Relaxed structures from a DFT study of Cu substituting for Ni at the (011) twin boundary in MnP-type NiSi

They can include metastable forms and reference structures, such as a clean host or a free molecule. Learned potentials proposed many of the starting structures, and made any amorphous part.

A slab (CuNi79Si80), relaxed in r2SCAN with the first 24 atoms held:
160
Lattice="5.111 6.4961 0 -5.111 6.4961 0 0 0 40.47" pbc="T T F"
Si -0.293 2.347 19.711
Si 0.298 5.595 19.711
Si -0.293 8.843 19.711
Si 0.298 12.091 19.711
Si -2.95 4.055 20.719
Si 2.161 4.055 20.719
Si -2.156 7.303 20.719
Si 2.955 7.303 20.719
Ni 1.278 2.13 21.662
Ni -1.276 2.772 21.68
Ni -1.273 5.379 21.662
Ni 3.838 5.378 21.662
Ni -3.829 6.02 21.68
Ni 1.282 6.02 21.68
Ni 1.278 8.627 21.662
Ni -1.276 9.268 21.68
Si -0.399 0.802 22.62
Si 0.404 4.05 22.62
Si -0.399 7.298 22.62
Si 0.404 10.546 22.62
Si -2.842 5.568 23.636
Si 2.269 5.568 23.636
Si -2.263 8.816 23.636
Si 2.848 8.816 23.636
Si -2.957 5.715 6.501
Si 2.155 5.715 6.502
Si -2.151 8.964 6.503
Si 2.96 8.964 6.503
Ni 1.283 3.769 7.285
Ni -1.279 7.017 7.285
Ni 3.832 7.017 7.285
Ni 1.283 10.265 7.285
Ni -1.344 4.406 7.514
Ni -3.764 7.654 7.513
Ni 1.347 7.654 7.513
Ni -1.344 10.902 7.513
Si -0.348 2.468 8.21
Si 0.352 5.716 8.21
Si -0.348 8.964 8.211
Si 0.352 12.213 8.21
Si -2.886 4.23 9.261
Si 2.225 4.23 9.261
Si -2.221 7.478 9.26
Si 2.89 7.478 9.26
Ni 1.233 2.296 10.026
Ni -1.228 5.544 10.026
Ni 3.883 5.544 10.026
Ni 1.233 8.792 10.026
Ni -1.305 2.871 10.344
Ni -3.802 6.119 10.344
Ni 1.31 6.119 10.344
Ni -1.305 9.367 10.344
Si -0.356 0.934 11.129
Si 0.36 4.182 11.129
Si -0.356 7.43 11.129
Si 0.36 10.678 11.129
Si -2.197 5.821 12.092
Si 2.914 5.821 12.092
Si -2.909 9.069 12.092
Si 2.202 9.069 12.092
Ni -1.236 3.878 12.881
Ni -3.87 7.126 12.881
Ni 1.241 7.126 12.881
Ni -1.236 10.374 12.881
Ni 1.319 4.462 13.208
Ni -1.314 7.71 13.208
Ni 3.797 7.71 13.208
Ni 1.319 10.958 13.208
Si 0.365 2.517 13.998
Si -0.36 5.765 13.998
Si 0.365 9.013 13.998
Si -0.36 12.261 13.998
Si -2.194 4.123 14.962
Si 2.917 4.123 14.962
Si -2.912 7.37 14.962
Si 2.199 7.371 14.962
Ni -1.236 2.177 15.737
Ni -3.87 5.425 15.737
Ni 1.241 5.425 15.737
Ni -1.236 8.673 15.737
Ni 1.317 2.757 16.085
Ni -1.312 6.005 16.085
Ni 3.799 6.005 16.085
Ni 1.317 9.253 16.085
Si 0.369 0.81 16.876
Si -0.364 4.057 16.876
Si 0.369 7.306 16.876
Si -0.364 10.553 16.876
Si -2.904 5.65 17.825
Si 2.207 5.65 17.825
Si -2.202 8.898 17.825
Si 2.909 8.898 17.825
Ni 1.242 3.718 18.601
Ni -1.237 6.966 18.601
Ni 3.874 6.966 18.601
Ni 1.242 10.214 18.601
Ni -1.334 4.272 18.978
Ni -3.772 7.52 18.978
Ni 1.339 7.52 18.978
Ni -1.334 10.768 18.977
Ni -1.215 4.238 24.355
Ni -3.89 7.485 24.353
Ni 1.221 7.486 24.356
Ni -1.215 10.734 24.355
Ni 1.318 3.692 24.743
Ni -1.312 6.94 24.744
Ni 3.798 6.941 24.743
Ni 1.318 10.188 24.744
Si -0.338 2.37 25.513
Si 0.345 5.618 25.516
Si -0.338 8.867 25.514
Si 0.344 12.115 25.517
Si -2.185 4.015 26.464
Si 2.925 4.017 26.464
Si -2.92 7.263 26.462
Si 2.189 7.263 26.465
Ni 1.243 2.713 27.266
Ni -1.238 5.96 27.268
Ni 3.872 5.965 27.27
Ni 1.244 9.208 27.27
Ni -1.314 2.129 27.593
Ni -3.791 5.377 27.596
Ni 1.319 5.376 27.596
Ni -1.314 8.624 27.592
Si 0.361 0.826 28.374
Si -0.352 4.071 28.379
Si 0.357 7.318 28.379
Si -0.357 10.57 28.368
Si -2.194 5.667 29.342
Si 2.916 5.671 29.346
Si -2.909 8.923 29.34
Si 2.198 8.914 29.346
Ni 1.251 4.366 30.131
Ni -1.247 7.607 30.13
Ni 3.866 7.604 30.124
Ni 1.247 10.853 30.121
Ni -1.328 3.781 30.443
Ni -3.774 7.03 30.433
Ni 1.324 7.03 30.449
Ni -1.322 10.284 30.435
Si 0.335 2.463 31.198
Si -0.339 5.716 31.207
Si 0.327 8.97 31.21
Si -0.313 12.219 31.225
Si 2.21 3.911 32.239
Si -2.923 3.953 32.262
Si -2.208 7.186 32.271
Si 2.92 7.192 32.256
Ni -1.214 2.636 32.931
Ni 1.224 5.863 32.932
Ni -3.92 5.879 32.996
Ni -1.195 9.128 32.969
Ni 1.282 1.988 33.174
Ni -1.272 5.237 33.181
Ni 1.281 8.469 33.163
Cu 3.817 5.197 33.33
Si 0.405 3.928 33.948
Si -0.388 0.746 34.024
Si -0.393 7.178 33.967
Si 0.49 10.38 34.066
